Relaxed structures: Fm-3m CaS(100) on Fm-3m Rb2Se(111)

5 cells of CaS(100) on 3 of Rb2Se(111), with [001] along [10-1]; the film is strained by +3.3% and −0.6% in the plane and −0.2% along its normal. The learned potential PET-MAD placed the film on the substrate, for up to three pairs of terminations. DFT then relaxed up to 6 Å on each side of the interface, with the rest of the substrate held and the rest of the film rigid, and the same atoms of each slab alone.

The interface (35 Ca, 24 Rb, 35 S and 12 Se atoms), relaxed in r2SCAN+rVV10:
106
Lattice="5.6517 0 0 -2.8258 14.6835 0 0 0 50.4" pbc="T T F"
Rb -0.002 3.27 7.148
Rb 2.823 8.164 7.148
Rb -0.003 13.059 7.148
Se -0.002 0.01 8.32
Se 2.823 4.905 8.32
Se -0.002 9.799 8.32
Rb 2.827 1.638 9.526
Rb 0.001 6.532 9.526
Rb 2.827 11.427 9.526
Rb 0 0 11.822
Rb 2.826 4.894 11.822
Rb 0 9.789 11.822
Se 2.826 1.631 12.976
Se 0 6.526 12.976
Se 2.826 11.421 12.976
Rb 0 3.263 14.129
Rb 2.826 8.158 14.129
Rb 0 13.052 14.129
Rb 2.826 1.631 16.436
Rb 0 6.526 16.436
Rb 2.826 11.421 16.436
Se 0 3.263 17.59
Se 2.826 8.158 17.59
Se 0 13.052 17.59
Rb 0 0 18.744
Rb 2.826 4.894 18.744
Rb 0 9.789 18.744
Rb 0.084 13.01 21.001
Rb -0.047 3.293 21.148
Rb 2.858 8.143 21.13
Se 0.069 0.017 22.071
Se 0.087 9.786 22.111
Se 2.716 4.84 22.536
Rb 2.836 1.52 23.063
Rb -0.042 6.523 23.229
Rb 2.994 11.514 23.205
Ca 2.313 4.796 25.947
S 2.263 1.808 26.233
S -0.535 4.809 26.172
S 2.176 7.763 26.182
S 2.183 13.527 26.247
Ca 5.102 1.823 26.317
S -0.714 10.693 26.294
Ca -0.656 7.822 26.399
Ca 2.104 10.621 26.45
Ca -0.638 13.569 26.383
Ca -0.591 4.782 29.009
S 2.237 4.786 29.004
S 5.057 1.844 29.068
Ca 2.232 1.897 29.065
S -0.632 7.731 29.1
Ca 2.192 7.657 29.065
S 2.168 10.642 29.138
Ca -0.66 10.67 29.118
S -0.631 13.603 29.112
Ca 2.192 13.596 29.087
S 2.208 1.847 31.908
Ca 5.034 1.847 31.908
S -0.618 4.784 31.908
Ca 2.208 4.784 31.908
Ca -0.618 7.721 31.908
S 2.208 7.721 31.908
S -0.618 10.657 31.908
Ca 2.208 10.657 31.908
Ca -0.618 13.594 31.908
S 2.208 13.594 31.908
Ca 2.208 1.847 34.744
S 5.034 1.847 34.744
Ca -0.618 4.784 34.744
S 2.208 4.784 34.744
S -0.618 7.721 34.744
Ca 2.208 7.721 34.744
Ca -0.618 10.657 34.744
S 2.208 10.657 34.744
S -0.618 13.594 34.744
Ca 2.208 13.594 34.744
S 2.208 1.847 37.579
Ca 5.034 1.847 37.579
S -0.618 4.784 37.579
Ca 2.208 4.784 37.579
Ca -0.618 7.721 37.579
S 2.208 7.721 37.579
S -0.618 10.657 37.579
Ca 2.208 10.657 37.579
Ca -0.618 13.594 37.579
S 2.208 13.594 37.579
Ca 2.21 1.849 40.426
S 5.035 1.847 40.391
Ca -0.616 4.785 40.426
S 2.209 4.784 40.391
S -0.617 7.721 40.391
Ca 2.21 7.722 40.426
Ca -0.616 10.659 40.426
S 2.209 10.657 40.391
S -0.617 13.594 40.391
Ca 2.21 13.596 40.426
Ca 5.037 1.846 43.168
Ca 2.211 4.783 43.168
Ca -0.614 7.72 43.168
Ca 2.211 10.656 43.168
Ca -0.614 13.593 43.168
S 2.211 1.847 43.252
S -0.615 4.784 43.252
S 2.211 7.721 43.252
S -0.614 10.658 43.252
S 2.211 13.594 43.252

The strained slab of Fm-3m CaS(100) alone (35 Ca and 35 S atoms), relaxed in r2SCAN+rVV10:
70
Lattice="5.6517 0 0 -2.8258 14.6835 0 0 0 30.24" pbc="T T F"
S 2.209 1.847 6.611
S -0.616 4.783 6.611
S 2.21 7.719 6.611
S -0.616 10.657 6.611
S 2.21 13.593 6.611
Ca 5.036 1.847 6.696
Ca 2.209 4.783 6.697
Ca -0.615 7.72 6.696
Ca 2.21 10.656 6.696
Ca -0.616 13.593 6.697
Ca 2.209 1.844 9.439
Ca -0.617 4.783 9.439
Ca 2.209 7.717 9.439
Ca -0.617 10.655 9.439
Ca 2.209 13.592 9.439
S 5.034 1.848 9.471
S 2.209 4.783 9.471
S -0.617 7.721 9.471
S 2.209 10.657 9.47
S -0.618 13.595 9.472
S 2.208 1.847 12.285
Ca 5.034 1.847 12.285
S -0.618 4.784 12.285
Ca 2.208 4.784 12.285
Ca -0.618 7.721 12.285
S 2.208 7.721 12.285
S -0.618 10.657 12.285
Ca 2.208 10.657 12.285
Ca -0.618 13.594 12.285
S 2.208 13.594 12.285
Ca 2.208 1.847 15.121
S 5.034 1.847 15.121
Ca -0.618 4.784 15.121
S 2.208 4.784 15.121
S -0.618 7.721 15.121
Ca 2.208 7.721 15.121
Ca -0.618 10.657 15.121
S 2.208 10.657 15.121
S -0.618 13.594 15.121
Ca 2.208 13.594 15.121
S 2.208 1.847 17.956
Ca 5.034 1.847 17.956
S -0.618 4.784 17.956
Ca 2.208 4.784 17.956
Ca -0.618 7.721 17.956
S 2.208 7.721 17.956
S -0.618 10.657 17.956
Ca 2.208 10.657 17.956
Ca -0.618 13.594 17.956
S 2.208 13.594 17.956
Ca 2.21 1.849 20.803
S 5.035 1.847 20.768
Ca -0.616 4.785 20.803
S 2.209 4.784 20.768
S -0.617 7.721 20.768
Ca 2.21 7.722 20.803
Ca -0.616 10.659 20.803
S 2.209 10.657 20.768
S -0.617 13.594 20.768
Ca 2.21 13.596 20.803
Ca 5.037 1.846 23.545
Ca 2.211 4.783 23.545
Ca -0.614 7.72 23.545
Ca 2.211 10.656 23.545
Ca -0.614 13.593 23.545
S 2.211 1.847 23.629
S -0.615 4.784 23.629
S 2.211 7.721 23.629
S -0.614 10.658 23.629
S 2.211 13.594 23.629
